Relaxed point defects in In2Zn3Te6 (C2)

Each is one defect in a periodic cell, named by the atoms that it adds and removes. Nearby atoms may have rearranged, and its site needn't be the most stable one. Unless it was free, the lattice is the bulk crystal's, which may come from another functional.

One Te vacancy (In12Te35Zn18), relaxed in r2SCAN+rVV10:
65
Lattice="-4.1381 9.1854 -8.2787 0 -18.3707 0 -17.8498 9.1854 -8.3179" pbc="T T T"
Zn -20.613 9.203 -13.876
Te -18.523 7.751 -13.071
Te -18.583 13.881 -13.1
Te -18.547 1.626 -13.047
Zn -16.471 9.409 -12.498
Zn -16.538 -2.878 -12.445
Zn -16.504 3.298 -12.444
Te -14.457 1.596 -11.851
Te -14.455 -4.495 -11.836
Te -14.491 7.582 -11.618
Zn -12.139 2.748 -11.543
Zn -19.191 12.213 -11.103
Zn -12.355 -3.085 -11.024
Zn -19.186 0.021 -11.012
Zn -19.056 6.142 -11.011
Zn -12.418 9.106 -11.039
Te -17.326 -1.673 -10.281
Te -10.515 7.446 -10.272
Te -17.323 10.553 -10.309
Te -10.495 -4.76 -10.247
Te -10.461 1.376 -10.214
Te -17.243 4.422 -10.245
In -15.16 -6.201 -9.688
In -8.272 3.028 -9.662
In -8.332 9.057 -9.671
In -8.35 -3.128 -9.608
In -15.16 -0.07 -9.634
In -14.808 5.574 -9.263
Te -12.837 -7.598 -9.002
Te -5.972 -4.504 -9.027
Te -12.816 -1.45 -9
Te -5.958 7.759 -8.964
Te -5.96 1.645 -8.942
Te -9.169 -7.59 -7.606
Te -16.025 -4.507 -7.615
Te -15.989 1.657 -7.613
Te -9.204 4.698 -7.609
Te -15.994 7.629 -7.649
Te -9.193 -1.428 -7.522
In -13.722 3.414 -7.309
In -6.8 -6.231 -6.983
In -13.738 -9.265 -6.926
In -13.678 -3.148 -6.933
In -6.838 -0.056 -6.885
In -6.845 6.047 -6.922
Te -11.671 1.556 -6.42
Te -11.569 -10.903 -6.347
Te -4.64 -7.826 -6.277
Te -11.503 -4.758 -6.334
Te -4.647 -1.664 -6.317
Te -4.685 4.444 -6.27
Zn -9.681 -9.241 -5.602
Zn -9.709 3.054 -5.591
Zn -2.836 -12.216 -5.487
Zn -2.787 -6.121 -5.534
Zn -9.732 -3.025 -5.463
Te -7.573 -10.633 -4.761
Te -7.515 -4.462 -4.837
Te -7.627 1.61 -4.74
Zn -5.505 -9.02 -4.127
Zn -5.415 -2.849 -4.135
Zn -5.546 3.232 -4.135
Te -3.455 -10.603 -3.466
Te -3.356 -4.471 -3.513
Te -3.471 1.599 -3.529
